Relaxed structures from a DFT study of these cases:
- a 2-atom Ni cluster on bare α-Al2O3(0001)
- a single Ni adatom on bare α-Al2O3(0001)
- a 3-atom Ni cluster on bare α-Al2O3(0001)
- a 4-atom Ni cluster on bare α-Al2O3(0001)
- a 5-atom Ni cluster on bare α-Al2O3(0001)
- a 6-atom Ni cluster on bare α-Al2O3(0001)

They can include metastable forms and reference structures, such as a clean host or a free molecule. Learned potentials proposed many of the starting structures, and made any amorphous part.

A slab (Al56NiO84, net moment 2 μB), relaxed in r2SCAN+rVV10 with the first 35 atoms held:
141
Lattice="12.5758 0 0 -6.2879 10.891 0 0 0 25.3" pbc="T T F"
Al 0.001 0 2
Al 8.085 1.556 2
Al 3.594 3.112 2
Al -0.897 4.668 2
Al 7.187 6.224 2
Al 2.696 7.78 2
Al -1.796 9.336 2
O 11.002 0.59 2.137
O 1.299 1.069 2.137
O 3.871 1.453 2.137
O 6.511 2.146 2.137
O 9.383 2.625 2.137
O -0.621 3.009 2.137
O 2.019 3.702 2.137
O 4.892 4.181 2.137
O 7.464 4.565 2.137
O -2.472 5.258 2.137
O 0.401 5.737 2.137
O 2.972 6.121 2.137
O 5.612 6.814 2.137
O -4.091 7.293 2.137
O -1.519 7.677 2.137
O 1.121 8.369 2.137
O 3.994 8.848 2.137
O 6.565 9.233 2.137
O -3.37 9.925 2.137
O -0.498 10.404 2.137
O 2.074 10.789 2.137
Al 5.39 1.038 3.002
Al 0.899 2.593 3.002
Al 8.984 4.149 3.002
Al 4.492 5.705 3.002
Al 0.001 7.261 3.002
Al -4.49 8.817 3.002
Al 3.594 10.373 3.002
Al 2.698 0.521 3.284
Al 10.78 2.077 3.282
Al 6.287 3.63 3.283
Al 1.799 5.185 3.284
Al -2.692 6.741 3.282
Al 5.389 8.296 3.28
Al 0.898 9.854 3.281
O 4.275 0.055 4.283
O 6.793 0.559 4.281
O 9.595 0.934 4.282
O -0.217 1.621 4.282
O 2.299 2.116 4.284
O 5.102 2.481 4.274
O 7.872 3.177 4.279
O 10.385 3.677 4.282
O 0.61 4.044 4.284
O 3.376 4.728 4.279
O 5.891 5.226 4.274
O 8.697 5.612 4.288
O -1.113 6.285 4.282
O 1.396 6.784 4.275
O 4.205 7.158 4.276
O 6.981 7.844 4.28
O -3.089 8.34 4.288
O -0.287 8.711 4.28
O 2.481 9.399 4.275
O 5.001 9.899 4.285
O -4.779 10.269 4.285
Al 0.004 0.013 5.176
Al 8.082 1.561 5.176
Al 3.599 3.11 5.18
Al -0.895 4.67 5.181
Al 7.176 6.218 5.167
Al 2.69 7.772 5.161
Al -1.787 9.331 5.182
Al 5.388 1.036 5.585
Al 0.905 2.601 5.59
Al 8.986 4.153 5.586
Al 4.484 5.693 5.61
Al 0.002 7.255 5.588
Al -4.48 8.819 5.563
Al 3.587 10.38 5.571
O 4.704 4.059 6.448
O 5.808 6.714 6.437
O 8.377 0.102 6.48
O 11.175 0.464 6.491
O 1.108 0.973 6.476
O 3.88 1.653 6.478
O 6.686 2.031 6.474
O 9.201 2.53 6.474
O -0.61 3.216 6.482
O 2.195 3.592 6.488
O 7.476 4.781 6.463
O -2.299 5.15 6.482
O 0.22 5.641 6.486
O 2.97 6.341 6.458
O 8.284 7.241 6.539
O -1.507 7.881 6.478
O 1.295 8.258 6.472
O 3.806 8.76 6.452
O 6.59 9.424 6.491
O -3.207 9.805 6.493
O -0.683 10.305 6.478
Al 5.368 8.285 7.361
Al 2.703 0.53 7.482
Al 10.779 2.082 7.48
Al 6.27 3.633 7.468
Al 1.828 5.188 7.498
Al -2.688 6.736 7.493
Al 0.903 9.848 7.473
Al 2.692 7.76 7.737
Al 0.001 0.003 7.766
Al 8.082 1.561 7.756
Al 3.605 3.138 7.769
Al -0.886 4.668 7.762
Al 7.154 6.19 7.755
Al -1.785 9.33 7.766
O 4.247 7.324 8.539
O 6.97 0.442 8.62
O 9.606 1.143 8.621
O -0.397 1.524 8.63
O 2.479 2.01 8.623
O 5.117 2.686 8.626
O 7.684 3.084 8.615
O -2.02 3.565 8.624
O 0.631 4.252 8.632
O 3.233 4.664 8.631
O 6.022 5.098 8.561
O 8.688 5.807 8.624
O -1.292 6.188 8.634
O 1.585 6.673 8.633
O -2.902 8.217 8.629
Al -4.482 8.8 8.601
O -0.265 8.913 8.624
O 2.31 9.287 8.61
O 5.165 9.749 8.62
O -4.769 10.466 8.612
O -2.192 10.855 8.624
O 6.744 7.736 8.685
Al 3.591 10.375 8.737
Al 5.394 1.031 8.778
Al 0.904 2.594 8.782
Al 8.979 4.151 8.786
Al 0.007 7.255 8.787
Al 4.518 5.672 9.189
Ni 5.338 7.631 10.196

A slab (Al56NiO84, net moment 2 μB), relaxed in PBEsol with the first 35 atoms held:
141
Lattice="12.5758 0 0 -6.2879 10.891 0 0 0 25.3" pbc="T T F"
Al 0.001 0 2
Al 8.085 1.556 2
Al 3.594 3.112 2
Al -0.897 4.668 2
Al 7.187 6.224 2
Al 2.696 7.78 2
Al -1.796 9.336 2
O 11.002 0.59 2.137
O 1.299 1.069 2.137
O 3.871 1.453 2.137
O 6.511 2.146 2.137
O 9.383 2.625 2.137
O -0.621 3.009 2.137
O 2.019 3.702 2.137
O 4.892 4.181 2.137
O 7.464 4.565 2.137
O -2.472 5.258 2.137
O 0.401 5.737 2.137
O 2.972 6.121 2.137
O 5.612 6.814 2.137
O -4.091 7.293 2.137
O -1.519 7.677 2.137
O 1.121 8.369 2.137
O 3.994 8.848 2.137
O 6.565 9.233 2.137
O -3.37 9.925 2.137
O -0.498 10.404 2.137
O 2.074 10.789 2.137
Al 5.39 1.038 3.002
Al 0.899 2.593 3.002
Al 8.984 4.149 3.002
Al 4.492 5.705 3.002
Al 0.001 7.261 3.002
Al -4.49 8.817 3.002
Al 3.594 10.373 3.002
Al 2.698 0.521 3.296
Al 10.78 2.077 3.295
Al 6.286 3.63 3.295
Al 1.799 5.185 3.297
Al -2.692 6.741 3.295
Al 5.389 8.296 3.293
Al 0.898 9.854 3.294
O 4.273 0.056 4.293
O 6.792 0.556 4.291
O 9.597 0.935 4.292
O -0.218 1.623 4.292
O 2.299 2.114 4.294
O 5.105 2.48 4.283
O 7.871 3.178 4.289
O 10.384 3.675 4.293
O 0.612 4.046 4.294
O 3.374 4.73 4.289
O 5.891 5.223 4.283
O 8.698 5.614 4.299
O -1.115 6.287 4.293
O 1.395 6.782 4.284
O 4.208 7.158 4.286
O 6.979 7.846 4.289
O -3.089 8.337 4.298
O -0.285 8.712 4.29
O 2.479 9.4 4.285
O 5.002 9.897 4.295
O -4.776 10.27 4.294
Al 0.004 0.014 5.188
Al 8.081 1.56 5.189
Al 3.6 3.11 5.193
Al -0.895 4.671 5.195
Al 7.174 6.219 5.18
Al 2.69 7.771 5.174
Al -1.787 9.331 5.196
Al 5.387 1.036 5.599
Al 0.905 2.602 5.604
Al 8.986 4.152 5.6
Al 4.484 5.692 5.627
Al 0.001 7.255 5.602
Al -4.48 8.82 5.575
Al 3.588 10.38 5.585
O 8.377 0.101 6.499
O 11.175 0.464 6.51
O 1.11 0.975 6.496
O 3.881 1.652 6.499
O 6.685 2.03 6.494
O 9.202 2.53 6.494
O -0.609 3.215 6.503
O 2.194 3.593 6.51
O 4.706 4.056 6.464
O 7.476 4.779 6.483
O -2.301 5.15 6.503
O 0.221 5.644 6.508
O 2.967 6.342 6.476
O 5.81 6.715 6.452
O -1.508 7.88 6.499
O 1.292 8.258 6.492
O 3.805 8.76 6.47
O 6.593 9.423 6.51
O -3.209 9.804 6.514
O -0.683 10.306 6.499
O 8.282 7.247 6.566
Al 5.367 8.283 7.386
Al 2.703 0.531 7.509
Al 10.779 2.081 7.507
Al 6.269 3.631 7.494
Al 1.832 5.19 7.527
Al -2.689 6.735 7.522
Al 0.903 9.847 7.5
Al 0.002 0.004 7.791
Al 8.083 1.559 7.782
Al 3.607 3.141 7.796
Al -0.886 4.669 7.788
Al 7.149 6.188 7.782
Al 2.692 7.759 7.763
Al -1.786 9.329 7.793
O 7.675 3.079 8.649
O 6.024 5.092 8.596
O 4.251 7.325 8.569
Al -4.482 8.801 8.578
O 2.302 9.283 8.645
O 5.173 9.743 8.65
O -4.767 10.473 8.645
O 6.979 0.435 8.654
O 9.608 1.15 8.656
O -0.405 1.521 8.664
O 2.488 2.005 8.658
O 5.119 2.693 8.662
O -2.012 3.559 8.659
O 0.633 4.263 8.668
O 3.229 4.663 8.665
O 8.686 5.816 8.658
O -1.303 6.183 8.671
O 1.593 6.669 8.671
O 6.736 7.736 8.718
O -2.897 8.213 8.666
O -0.264 8.922 8.66
Al 3.592 10.373 8.736
O -2.201 10.85 8.659
Al 5.394 1.029 8.769
Al 0.906 2.596 8.772
Al 8.979 4.151 8.778
Al 0.007 7.254 8.778
Al 4.519 5.669 9.248
Ni 5.364 7.625 10.196

A slab (Al56NiO84, net moment 2 μB), relaxed in rev-vdW-DF2 with the first 35 atoms held:
141
Lattice="12.5758 0 0 -6.2879 10.891 0 0 0 25.3" pbc="T T F"
Al 0.001 0 2
Al 8.085 1.556 2
Al 3.594 3.112 2
Al -0.897 4.668 2
Al 7.187 6.224 2
Al 2.696 7.78 2
Al -1.796 9.336 2
O 11.002 0.59 2.137
O 1.299 1.069 2.137
O 3.871 1.453 2.137
O 6.511 2.146 2.137
O 9.383 2.625 2.137
O -0.621 3.009 2.137
O 2.019 3.702 2.137
O 4.892 4.181 2.137
O 7.464 4.565 2.137
O -2.472 5.258 2.137
O 0.401 5.737 2.137
O 2.972 6.121 2.137
O 5.612 6.814 2.137
O -4.091 7.293 2.137
O -1.519 7.677 2.137
O 1.121 8.369 2.137
O 3.994 8.848 2.137
O 6.565 9.233 2.137
O -3.37 9.925 2.137
O -0.498 10.404 2.137
O 2.074 10.789 2.137
Al 5.39 1.038 3.002
Al 0.899 2.593 3.002
Al 8.984 4.149 3.002
Al 4.492 5.705 3.002
Al 0.001 7.261 3.002
Al -4.49 8.817 3.002
Al 3.594 10.373 3.002
Al 2.698 0.521 3.305
Al 10.78 2.077 3.303
Al 6.287 3.63 3.303
Al 1.799 5.185 3.305
Al -2.692 6.742 3.303
Al 5.389 8.297 3.301
Al 0.898 9.854 3.302
O 4.273 0.057 4.303
O 6.793 0.557 4.301
O 9.596 0.936 4.302
O -0.219 1.622 4.301
O 2.299 2.114 4.303
O 5.104 2.483 4.294
O 7.87 3.177 4.298
O 10.385 3.674 4.302
O 0.612 4.046 4.303
O 3.374 4.729 4.299
O 5.892 5.223 4.293
O 8.699 5.613 4.307
O -1.115 6.286 4.302
O 1.397 6.781 4.295
O 4.207 7.159 4.295
O 6.977 7.845 4.3
O -3.089 8.336 4.308
O -0.285 8.713 4.3
O 2.478 9.4 4.295
O 5.001 9.896 4.304
O -4.776 10.27 4.304
Al 0.004 0.013 5.198
Al 8.081 1.561 5.2
Al 3.599 3.11 5.204
Al -0.895 4.67 5.205
Al 7.176 6.218 5.191
Al 2.691 7.774 5.186
Al -1.787 9.332 5.205
Al 5.388 1.036 5.618
Al 0.904 2.601 5.622
Al 8.986 4.152 5.619
Al 4.484 5.693 5.64
Al 0.002 7.255 5.622
Al -4.48 8.819 5.6
Al 3.587 10.381 5.606
O 8.373 0.102 6.517
O 11.177 0.471 6.525
O 1.112 0.971 6.514
O 3.877 1.653 6.516
O 6.686 2.034 6.513
O 9.203 2.528 6.513
O -0.613 3.215 6.521
O 2.194 3.594 6.526
O 4.707 4.059 6.486
O 7.474 4.777 6.502
O -2.299 5.153 6.521
O 0.223 5.64 6.526
O 2.969 6.338 6.498
O 5.807 6.715 6.474
O -1.511 7.88 6.517
O 1.295 8.261 6.511
O 3.806 8.757 6.488
O 6.585 9.424 6.526
O -3.204 9.81 6.53
O -0.679 10.304 6.516
O 8.286 7.234 6.576
Al 5.367 8.286 7.406
Al 2.702 0.53 7.522
Al 10.779 2.081 7.522
Al 6.271 3.632 7.512
Al 1.828 5.188 7.543
Al -2.691 6.736 7.535
Al 0.904 9.849 7.516
Al -0.001 0.004 7.808
Al 8.083 1.56 7.802
Al 3.605 3.137 7.815
Al -0.887 4.668 7.808
Al 7.153 6.19 7.801
Al 2.694 7.761 7.786
Al -1.785 9.331 7.809
O 6.026 5.096 8.624
O 4.252 7.325 8.605
O 6.975 0.439 8.684
O 9.607 1.147 8.685
O -0.402 1.521 8.693
O 2.483 2.006 8.686
O 5.116 2.69 8.69
O 7.68 3.08 8.68
O -2.016 3.562 8.687
O 0.63 4.257 8.697
O 3.226 4.658 8.691
O 8.686 5.813 8.69
O -1.298 6.185 8.697
O 1.59 6.671 8.699
O -2.897 8.216 8.695
Al -4.481 8.806 8.722
O -0.266 8.918 8.687
O 2.307 9.285 8.676
O 5.168 9.75 8.677
O -4.771 10.475 8.678
O -2.197 10.851 8.688
O 6.739 7.734 8.755
Al 3.591 10.374 8.843
Al 5.394 1.03 8.861
Al 0.904 2.594 8.866
Al 8.978 4.152 8.868
Al 0.007 7.255 8.868
Al 4.516 5.663 9.262
Ni 5.351 7.624 10.277

A slab (Al56Ni2O84, net moment 2 μB), relaxed in r2SCAN+rVV10 with the first 35 atoms held:
142
Lattice="12.5758 0 0 -6.2879 10.891 0 0 0 25.3" pbc="T T F"
Al 0.001 0 2
Al 8.085 1.556 2
Al 3.594 3.112 2
Al -0.897 4.668 2
Al 7.187 6.224 2
Al 2.696 7.78 2
Al -1.796 9.336 2
O 11.002 0.59 2.137
O 1.299 1.069 2.137
O 3.871 1.453 2.137
O 6.511 2.146 2.137
O 9.383 2.625 2.137
O -0.621 3.009 2.137
O 2.019 3.702 2.137
O 4.892 4.181 2.137
O 7.464 4.565 2.137
O -2.472 5.258 2.137
O 0.401 5.737 2.137
O 2.972 6.121 2.137
O 5.612 6.814 2.137
O -4.091 7.293 2.137
O -1.519 7.677 2.137
O 1.121 8.369 2.137
O 3.994 8.848 2.137
O 6.565 9.233 2.137
O -3.37 9.925 2.137
O -0.498 10.404 2.137
O 2.074 10.789 2.137
Al 5.39 1.038 3.002
Al 0.899 2.593 3.002
Al 8.984 4.149 3.002
Al 4.492 5.705 3.002
Al 0.001 7.261 3.002
Al -4.49 8.817 3.002
Al 3.594 10.373 3.002
Al 2.696 0.523 3.283
Al 10.78 2.075 3.282
Al 6.287 3.63 3.284
Al 1.799 5.181 3.283
Al -2.698 6.741 3.282
Al 5.393 8.297 3.284
Al 0.9 9.859 3.277
O 4.271 0.07 4.268
O 6.793 0.559 4.27
O 9.595 0.929 4.274
O -0.215 1.62 4.283
O 2.29 2.125 4.275
O 5.101 2.494 4.279
O 7.872 3.179 4.272
O 10.381 3.67 4.277
O 0.603 4.058 4.292
O 3.378 4.734 4.283
O 5.893 5.231 4.284
O 8.697 5.602 4.281
O -1.111 6.282 4.287
O 1.403 6.786 4.283
O 4.212 7.16 4.285
O 6.979 7.841 4.285
O -3.073 8.332 4.296
O -0.292 8.702 4.279
O 2.48 9.385 4.289
O 4.995 9.892 4.287
O -4.773 10.264 4.282
Al 0.01 0.002 5.179
Al 8.08 1.563 5.159
Al 3.587 3.112 5.185
Al -0.919 4.656 5.19
Al 7.191 6.22 5.183
Al 2.714 7.765 5.184
Al -1.798 9.364 5.169
Al 0 7.251 5.516
Al 5.38 1.062 5.611
Al 0.903 2.597 5.592
Al 8.972 4.146 5.591
Al 4.5 5.694 5.593
Al -4.485 8.811 5.594
Al 3.605 10.375 5.576
O 8.374 0.096 6.445
O 3.855 1.676 6.447
O 6.707 2.037 6.449
O -0.695 10.289 6.411
O 11.177 0.475 6.476
O 1.117 0.973 6.479
O 9.2 2.522 6.466
O -0.613 3.227 6.48
O 2.189 3.598 6.482
O 4.71 4.082 6.485
O 7.468 4.769 6.485
O -2.304 5.134 6.473
O 0.215 5.697 6.526
O 2.993 6.336 6.475
O 5.787 6.705 6.485
O 8.31 7.192 6.486
O 1.265 8.244 6.493
O 3.785 8.767 6.513
O 6.576 9.437 6.479
O -3.178 9.798 6.473
O -1.426 7.845 6.567
Al 0.871 9.889 7.324
Al 2.728 0.532 7.491
Al 10.77 2.068 7.471
Al 6.273 3.595 7.501
Al 1.818 5.172 7.503
Al -2.71 6.724 7.515
Al 5.398 8.296 7.489
Al 8.063 1.561 7.736
Al 0.013 0 7.756
Al 3.621 3.081 7.777
Al -0.918 4.647 7.79
Al 7.179 6.21 7.763
Al 2.699 7.776 7.791
Al -1.798 9.39 7.785
Al -0.032 7.235 8.262
O 6.9 0.43 8.516
O 4.133 0.026 8.585
O 9.582 1.131 8.6
O -0.407 1.52 8.62
O 2.469 2.004 8.633
O 5.128 2.637 8.613
O 7.683 3.064 8.63
O -2.038 3.538 8.631
O 0.618 4.239 8.622
O 3.205 4.623 8.633
O 6.063 5.105 8.634
O 8.69 5.796 8.642
O -1.318 6.175 8.618
O 1.555 6.678 8.588
O 4.216 7.363 8.646
O 6.794 7.745 8.627
O -2.907 8.242 8.624
O -0.233 8.927 8.596
O 5.173 9.782 8.627
O -4.757 10.472 8.62
O 2.261 9.333 8.668
Al 0.895 2.585 8.783
Al 8.97 4.138 8.807
Al 4.493 5.698 8.795
Al -4.484 8.816 8.793
Al 3.604 10.38 8.787
Al 5.38 1.044 9.281
Ni 0.699 10.07 10.059
Ni 6.005 0.485 11.508

A slab (Al56Ni2O84, net moment 2 μB), relaxed in r2SCAN+rVV10 with the first 35 atoms held:
142
Lattice="12.5758 0 0 -6.2879 10.891 0 0 0 25.3" pbc="T T F"
Al 0.001 0 2
Al 8.085 1.556 2
Al 3.594 3.112 2
Al -0.897 4.668 2
Al 7.187 6.224 2
Al 2.696 7.78 2
Al -1.796 9.336 2
O 11.002 0.59 2.137
O 1.299 1.069 2.137
O 3.871 1.453 2.137
O 6.511 2.146 2.137
O 9.383 2.625 2.137
O -0.621 3.009 2.137
O 2.019 3.702 2.137
O 4.892 4.181 2.137
O 7.464 4.565 2.137
O -2.472 5.258 2.137
O 0.401 5.737 2.137
O 2.972 6.121 2.137
O 5.612 6.814 2.137
O -4.091 7.293 2.137
O -1.519 7.677 2.137
O 1.121 8.369 2.137
O 3.994 8.848 2.137
O 6.565 9.233 2.137
O -3.37 9.925 2.137
O -0.498 10.404 2.137
O 2.074 10.789 2.137
Al 5.39 1.038 3.002
Al 0.899 2.593 3.002
Al 8.984 4.149 3.002
Al 4.492 5.705 3.002
Al 0.001 7.261 3.002
Al -4.49 8.817 3.002
Al 3.594 10.373 3.002
Al 2.699 0.518 3.286
Al 10.782 2.08 3.278
Al 6.289 3.635 3.284
Al 1.797 5.186 3.284
Al -2.696 6.742 3.286
Al 5.392 8.293 3.285
Al 0.895 9.852 3.283
O 4.285 0.06 4.285
O 6.808 0.553 4.296
O 9.588 0.923 4.279
O -0.216 1.604 4.289
O 2.301 2.113 4.287
O 5.107 2.485 4.284
O 7.863 3.182 4.268
O 10.386 3.67 4.269
O 0.613 4.041 4.274
O 3.378 4.732 4.282
O 5.884 5.238 4.275
O 8.694 5.606 4.28
O -1.111 6.29 4.273
O 1.399 6.781 4.278
O 4.196 7.172 4.294
O 6.972 7.845 4.283
O -3.088 8.342 4.284
O -0.286 8.714 4.281
O 2.482 9.393 4.287
O 4.997 9.898 4.284
O -4.771 10.271 4.284
Al 8.082 1.586 5.168
Al 3.602 3.116 5.179
Al -0.902 4.673 5.158
Al 7.18 6.224 5.186
Al 2.673 7.766 5.19
Al -1.792 9.331 5.184
Al -6.266 10.876 5.184
Al 3.593 10.363 5.513
Al 5.394 1.032 5.595
Al 0.912 2.595 5.581
Al 8.972 4.175 5.612
Al 4.497 5.71 5.593
Al -0.011 7.257 5.593
Al -4.481 8.805 5.595
O 9.186 2.511 6.409
O -0.609 3.208 6.443
O 7.449 4.788 6.449
O -2.276 5.149 6.449
O 11.145 0.465 6.495
O 1.09 0.983 6.512
O 3.88 1.657 6.482
O 6.702 2.018 6.474
O 2.198 3.589 6.474
O 4.711 4.086 6.481
O 0.218 5.633 6.467
O 2.982 6.34 6.481
O 5.782 6.711 6.483
O 8.304 7.192 6.488
O -1.514 7.881 6.485
O 1.289 8.245 6.474
O 3.809 8.815 6.531
O 6.588 9.446 6.476
O -3.196 9.816 6.487
O -0.673 10.305 6.488
O 8.457 0.065 6.567
Al 10.75 2.112 7.318
Al 2.701 0.517 7.49
Al 6.321 3.643 7.492
Al 1.788 5.178 7.469
Al -2.709 6.705 7.504
Al 5.414 8.284 7.506
Al 0.884 9.836 7.517
Al -0.918 4.671 7.734
Al 8.083 1.61 7.786
Al 3.604 3.112 7.756
Al 7.218 6.191 7.78
Al 2.676 7.759 7.792
Al -1.804 9.322 7.764
Al -6.281 10.888 7.791
Al 3.564 10.345 8.241
O 10.494 3.541 8.515
O 6.974 0.463 8.626
O 9.652 1.146 8.59
O 2.473 2.006 8.631
O 5.122 2.693 8.622
O 7.726 3.136 8.586
O 0.6 4.241 8.6
O 3.186 4.632 8.621
O 6.063 5.114 8.636
O 8.724 5.745 8.618
O -1.299 6.175 8.63
O 1.555 6.649 8.632
O 4.213 7.351 8.623
O 6.8 7.733 8.636
O -2.919 8.216 8.637
O -0.292 8.907 8.644
O 2.277 9.289 8.618
O 5.15 9.79 8.588
O -4.765 10.474 8.648
O -2.19 10.858 8.629
O -0.429 1.554 8.674
Al 5.397 1.037 8.792
Al 0.909 2.604 8.833
Al 4.489 5.697 8.78
Al -0.012 7.25 8.809
Al -4.489 8.809 8.797
Al 8.975 4.149 9.285
Ni 10.608 2.275 10.046
Ni 9.628 3.58 11.497

A slab (Al56Ni2O84, net moment 2 μB), relaxed in r2SCAN+rVV10 with the first 35 atoms held:
142
Lattice="12.5758 0 0 -6.2879 10.891 0 0 0 25.3" pbc="T T F"
Al 0.001 0 2
Al 8.085 1.556 2
Al 3.594 3.112 2
Al -0.897 4.668 2
Al 7.187 6.224 2
Al 2.696 7.78 2
Al -1.796 9.336 2
O 11.002 0.59 2.137
O 1.299 1.069 2.137
O 3.871 1.453 2.137
O 6.511 2.146 2.137
O 9.383 2.625 2.137
O -0.621 3.009 2.137
O 2.019 3.702 2.137
O 4.892 4.181 2.137
O 7.464 4.565 2.137
O -2.472 5.258 2.137
O 0.401 5.737 2.137
O 2.972 6.121 2.137
O 5.612 6.814 2.137
O -4.091 7.293 2.137
O -1.519 7.677 2.137
O 1.121 8.369 2.137
O 3.994 8.848 2.137
O 6.565 9.233 2.137
O -3.37 9.925 2.137
O -0.498 10.404 2.137
O 2.074 10.789 2.137
Al 5.39 1.038 3.002
Al 0.899 2.593 3.002
Al 8.984 4.149 3.002
Al 4.492 5.705 3.002
Al 0.001 7.261 3.002
Al -4.49 8.817 3.002
Al 3.594 10.373 3.002
Al 2.696 0.519 3.284
Al 10.778 2.073 3.285
Al 6.29 3.633 3.286
Al 1.8 5.183 3.278
Al -2.699 6.744 3.285
Al 5.394 8.296 3.285
Al 0.9 9.858 3.284
O 4.276 0.067 4.278
O 6.792 0.56 4.282
O 9.589 0.928 4.286
O -0.218 1.619 4.288
O 2.296 2.116 4.273
O 5.106 2.486 4.273
O 7.871 3.172 4.285
O 10.383 3.664 4.284
O 0.6 4.053 4.288
O 3.377 4.73 4.269
O 5.899 5.228 4.28
O 8.699 5.6 4.283
O -1.113 6.283 4.284
O 1.396 6.794 4.279
O 4.214 7.16 4.268
O 6.984 7.845 4.276
O -3.073 8.34 4.293
O -0.291 8.714 4.288
O 2.466 9.387 4.297
O 4.989 9.894 4.285
O -4.776 10.268 4.282
Al 8.08 1.555 5.184
Al 3.6 3.113 5.156
Al -0.92 4.657 5.184
Al 7.192 6.23 5.186
Al 2.722 7.768 5.17
Al -1.796 9.361 5.19
Al 6.288 10.882 5.18
Al -0.007 7.267 5.516
Al 5.393 1.049 5.593
Al 0.893 2.581 5.582
Al 8.969 4.147 5.594
Al 4.521 5.703 5.612
Al -4.49 8.811 5.593
Al 3.587 10.372 5.596
O 2.186 3.592 6.439
O 4.701 4.065 6.448
O 2.973 6.35 6.409
O 5.812 6.716 6.449
O 8.363 0.1 6.489
O 11.174 0.481 6.484
O 1.112 0.97 6.473
O 3.873 1.664 6.468
O 6.683 2.04 6.487
O 9.201 2.529 6.488
O -0.592 3.233 6.511
O 7.469 4.773 6.488
O -2.298 5.131 6.477
O 0.222 5.673 6.493
O 8.31 7.198 6.484
O -1.459 7.855 6.528
O 3.788 8.746 6.477
O 6.573 9.437 6.482
O -3.186 9.808 6.481
O -0.689 10.32 6.475
O 1.22 8.203 6.567
Al 1.845 5.194 7.314
Al 2.692 0.531 7.47
Al 10.777 2.071 7.491
Al 6.265 3.663 7.503
Al -2.717 6.73 7.505
Al 5.385 8.264 7.495
Al 0.891 9.876 7.516
Al 3.606 3.126 7.732
Al 8.077 1.571 7.765
Al -0.903 4.664 7.789
Al 7.144 6.215 7.779
Al 2.744 7.754 7.789
Al -1.803 9.362 7.791
Al 6.284 10.883 7.757
Al -0.006 7.301 8.258
O 3.208 4.7 8.508
O 6.963 0.468 8.645
O 9.601 1.136 8.63
O -0.394 1.526 8.633
O 2.475 2.028 8.598
O 5.098 2.706 8.628
O 7.677 3.089 8.637
O -2.02 3.56 8.648
O 6.003 5.133 8.614
O 8.688 5.805 8.635
O -1.281 6.204 8.588
O 1.559 6.627 8.594
O 4.243 7.299 8.594
O 6.789 7.752 8.637
O -2.925 8.236 8.624
O -0.279 8.944 8.619
O 2.304 9.289 8.627
O 5.162 9.777 8.623
O -4.767 10.485 8.623
O -2.205 10.888 8.632
O 0.662 4.262 8.674
Al 5.387 1.054 8.807
Al 0.905 2.579 8.848
Al 8.976 4.152 8.795
Al -4.496 8.823 8.782
Al 3.59 10.368 8.793
Al 4.495 5.705 9.282
Ni 2.049 5.202 10.041
Ni 3.669 5.415 11.495
